Relaxed point defects in Au2HfMgO4 (P2/m)

Each is one defect in a periodic cell, named by the atoms that it adds and removes. Nearby atoms may have rearranged, and its site needn't be the most stable one. Unless it was free, the lattice is the bulk crystal's, which may come from another functional.

N in place of one O atom (Au16Hf8Mg8NO31, charge +1), loosely relaxed in r2SCAN:
64
Lattice="-3.6524 6.4539 -6.1333 -3.6524 -6.4539 -6.1333 -10.9613 0 0.0004" pbc="T T T"
Au -12.753 0.005 -12.26
Au -7.322 0.002 -12.26
N -15.551 1.577 -10.306
O -15.453 -1.653 -10.184
O -9.983 -1.618 -10.171
O -12.797 -0.055 -10.213
O -7.369 -0.077 -10.21
O -10.05 1.627 -10.233
Hf -13.732 1.61 -9.353
Hf -8.196 1.612 -9.352
Mg -16.435 -0.027 -9.217
Mg -10.964 0.015 -9.184
Mg -10.967 3.22 -9.185
Hf -13.705 -1.615 -9.081
Hf -8.239 -1.612 -9.047
O -14.56 -3.287 -8.18
O -9.108 -3.294 -8.178
O -11.865 -1.619 -8.163
O -6.386 -1.62 -8.165
O -14.571 0.027 -8.175
O -9.095 0.069 -8.186
O -11.94 1.617 -8.205
O -6.454 1.627 -8.228
O -14.584 3.177 -8.181
O -9.093 3.163 -8.187
Au -6.421 -4.814 -6.161
Au -11.871 1.613 -6.16
Au -6.436 1.637 -6.177
Au -11.802 -4.927 -6.137
Au -14.58 -3.233 -6.134
Au -9.172 -3.215 -6.125
Au -11.88 -1.574 -6.102
Au -6.364 -1.62 -6.099
Au -9.13 0.007 -6.134
Au -3.655 -0.007 -6.128
Au -14.603 3.228 -6.128
Au -9.14 3.224 -6.137
Au -11.863 4.845 -6.104
Au -6.369 4.823 -6.094
O -9.162 -3.158 -4.074
O -3.702 -3.147 -4.083
O -9.17 -0.056 -4.081
O -3.691 -0.049 -4.072
O -11.865 1.618 -4.093
O -6.387 1.616 -4.111
O -9.157 3.279 -4.085
O -3.693 3.29 -4.07
O -11.813 -1.574 -4.046
O -6.328 -1.609 -4.037
Hf -10.021 1.609 -3.175
Hf -4.553 1.617 -3.194
Mg -12.783 -3.208 -3.089
Mg -7.307 0 -3.078
Mg -1.823 0.012 -3.058
Mg -12.782 3.221 -3.066
Mg -7.305 3.218 -3.067
Hf -10.062 -1.616 -2.944
Hf -4.582 -1.609 -2.934
O -8.267 1.597 -2.1
O -2.805 1.621 -2.083
O -8.218 -1.607 -2.029
O -2.74 -1.612 -2.024
O -10.923 0.055 -2.044
O -5.444 0.061 -2.041

N in place of one O atom (Au16Hf8Mg8NO31, atomic moments summing to 0.8 μB), loosely relaxed in r2SCAN:
64
Lattice="-3.6524 6.4539 -6.1333 -3.6524 -6.4539 -6.1333 -10.9613 0 0.0004" pbc="T T T"
Au -12.782 0.002 -12.263
N -15.548 1.586 -10.341
O -15.467 -1.656 -10.175
O -9.991 -1.618 -10.168
O -7.352 -0.073 -10.208
O -12.82 -0.039 -10.204
O -10.043 1.614 -10.226
Hf -13.724 1.611 -9.295
Hf -8.192 1.611 -9.34
Mg -16.438 -0.054 -9.206
Mg -10.968 0.005 -9.197
Mg -10.964 3.219 -9.198
Hf -13.704 -1.618 -9.103
Hf -8.245 -1.619 -9.063
O -6.42 1.613 -8.254
O -14.571 -3.28 -8.187
O -9.106 -3.292 -8.187
O -11.876 -1.622 -8.173
O -6.399 -1.63 -8.167
O -14.58 0.024 -8.183
O -9.098 0.062 -8.194
O -11.951 1.613 -8.231
O -14.577 3.187 -8.18
O -9.096 3.157 -8.195
Au -6.412 -4.832 -6.162
Au -11.914 1.622 -6.164
Au -6.39 1.62 -6.183
Au -11.915 -4.836 -6.15
Au -9.132 -3.224 -6.129
Au -3.667 -3.208 -6.131
Au -11.861 -1.591 -6.106
Au -6.387 -1.609 -6.1
Au -9.136 0.012 -6.135
Au -3.658 -0.004 -6.126
Au -9.128 3.223 -6.135
Au -3.655 3.243 -6.122
Au -11.857 4.827 -6.107
Au -6.39 4.853 -6.096
Au -3.667 6.445 -6.132
O -9.165 -3.187 -4.069
O -3.684 -3.161 -4.073
O -3.689 -0.055 -4.067
O -9.164 -0.043 -4.076
O -11.863 1.609 -4.096
O -6.387 1.609 -4.106
O -9.164 3.267 -4.076
O -3.693 3.28 -4.064
O -11.816 -1.585 -4.039
O -6.334 -1.612 -4.038
Hf -10.035 1.611 -3.164
Hf -4.554 1.611 -3.187
Mg -1.818 -3.18 -3.053
Mg -7.306 -0.001 -3.071
Mg -1.825 0.004 -3.063
Mg -7.307 3.219 -3.07
Mg -1.826 3.215 -3.066
Hf -10.048 -1.618 -2.97
Hf -4.587 -1.617 -2.937
O -10.919 0.04 -2.054
O -5.449 0.05 -2.054
O -8.269 1.608 -2.092
O -2.796 1.609 -2.091
O -8.22 -1.615 -2.04
O -2.747 -1.604 -2.029

N in place of one O atom (Au32Hf16Mg16NO63, charge -1), relaxed in r2SCAN:
128
Lattice="9.1331 -6.4539 6.1331 9.1331 6.4539 6.1331 -3.6564 0 12.2671" pbc="T T T"
N -0.02 0.002 1.965
O 2.797 -1.635 2.056
O 2.798 1.633 2.056
Mg 1.807 0 3.038
Hf 4.564 -1.613 3.08
Hf 4.564 1.613 3.082
O 3.674 -0.001 4.076
Au 6.383 -4.831 6.141
Au 3.654 -3.227 6.143
Au 6.39 -1.609 6.141
Au -1.81 -0.001 6.102
Au 3.642 0 6.136
Au 6.39 1.608 6.142
Au 3.653 3.227 6.143
Au 6.383 4.831 6.141
Au 9.127 -0.001 6.15
O 6.379 -4.819 8.204
O 3.62 -3.225 8.202
O 9.116 -3.181 8.181
O 0.945 -1.616 8.195
O 6.42 -1.605 8.203
O 11.91 -1.61 8.201
O -1.851 0 8.165
O 3.616 0.001 8.197
O 9.089 0.001 8.208
O 0.945 1.615 8.196
O 6.422 1.605 8.204
O 11.91 1.609 8.201
O 3.619 3.225 8.202
O 9.115 3.179 8.18
O 6.378 4.818 8.203
Hf 8.259 -4.889 9.084
Hf 8.26 4.889 9.077
Mg 5.492 -3.229 9.217
Mg 10.955 -3.224 9.205
Hf 2.737 -1.614 9.203
Hf 8.212 -1.629 9.234
Hf 13.702 -1.614 9.207
Mg 0 0 9.188
Mg 5.481 0 9.201
Mg 10.953 0 9.197
Hf 2.737 1.614 9.205
Hf 8.211 1.628 9.24
Hf 13.702 1.614 9.208
Mg 5.492 3.229 9.217
Mg 10.955 3.224 9.205
O 10.013 -4.812 10.205
O 7.333 -3.221 10.208
O 12.821 -3.223 10.217
O 4.53 -1.61 10.209
O 10.029 -1.602 10.211
O 1.852 -0.001 10.212
O 7.324 -0.002 10.224
O 12.821 -0.001 10.212
O 4.531 1.611 10.209
O 10.03 1.602 10.212
O 7.333 3.223 10.209
O 12.821 3.222 10.217
O 10.011 4.812 10.203
Au -3.644 -0.001 12.244
Au 4.559 -4.837 12.271
Au 10.047 -4.82 12.259
Au 1.822 -3.225 12.274
Au 7.309 -3.222 12.254
Au 4.56 -1.61 12.273
Au 10.05 -1.606 12.273
Au 1.819 -0.001 12.274
Au 7.299 -0.001 12.278
Au 12.788 0 12.272
Au 4.559 1.609 12.273
Au 10.05 1.605 12.274
Au 1.821 3.225 12.274
Au 7.309 3.222 12.254
Au 4.559 4.836 12.271
Au 10.047 4.82 12.258
O 4.584 -4.833 14.33
O 1.795 -3.226 14.334
O 7.275 -3.217 14.316
O 4.594 -1.61 14.339
O 10.073 -1.612 14.339
O 1.793 0 14.337
O 7.273 -0.001 14.335
O 12.752 0.001 14.332
O 4.593 1.609 14.339
O 10.074 1.611 14.34
O 1.795 3.225 14.335
O 7.276 3.216 14.316
O 4.584 4.832 14.33
Hf 6.395 -4.845 15.31
Mg 3.652 -3.227 15.341
Mg 9.132 -3.227 15.33
Hf 6.391 -1.617 15.341
Hf 11.876 -1.613 15.336
Mg 3.652 0 15.344
Mg 9.133 0 15.339
Mg 14.631 -0.001 15.346
Hf 6.392 1.616 15.34
Hf 11.877 1.613 15.337
Mg 3.652 3.226 15.341
Mg 9.132 3.227 15.33
Hf 6.395 4.844 15.31
O 8.187 -4.841 16.323
O 5.516 -3.237 16.334
O 10.988 -3.227 16.346
O 2.715 -1.615 16.342
O 8.191 -1.615 16.339
O 13.659 -1.611 16.347
O 10.989 -0.001 16.347
O 16.495 -0.002 16.32
O 2.715 1.614 16.343
O 8.191 1.615 16.339
O 13.66 1.611 16.347
O 5.516 3.234 16.334
O 10.988 3.226 16.346
O 8.187 4.841 16.323
O 5.514 -0.001 16.352
Au 8.228 -4.834 18.39
Au 5.485 -3.213 18.393
Au 8.22 -1.614 18.404
Au 10.956 -0.001 18.405
Au 8.22 1.612 18.404
Au 5.484 3.21 18.393
Au 8.227 4.833 18.39
O 10.928 0 20.465
Mg 12.788 -0.001 21.471
O 14.654 -0.001 22.43
O 11.844 -1.612 22.472
O 11.844 1.612 22.472
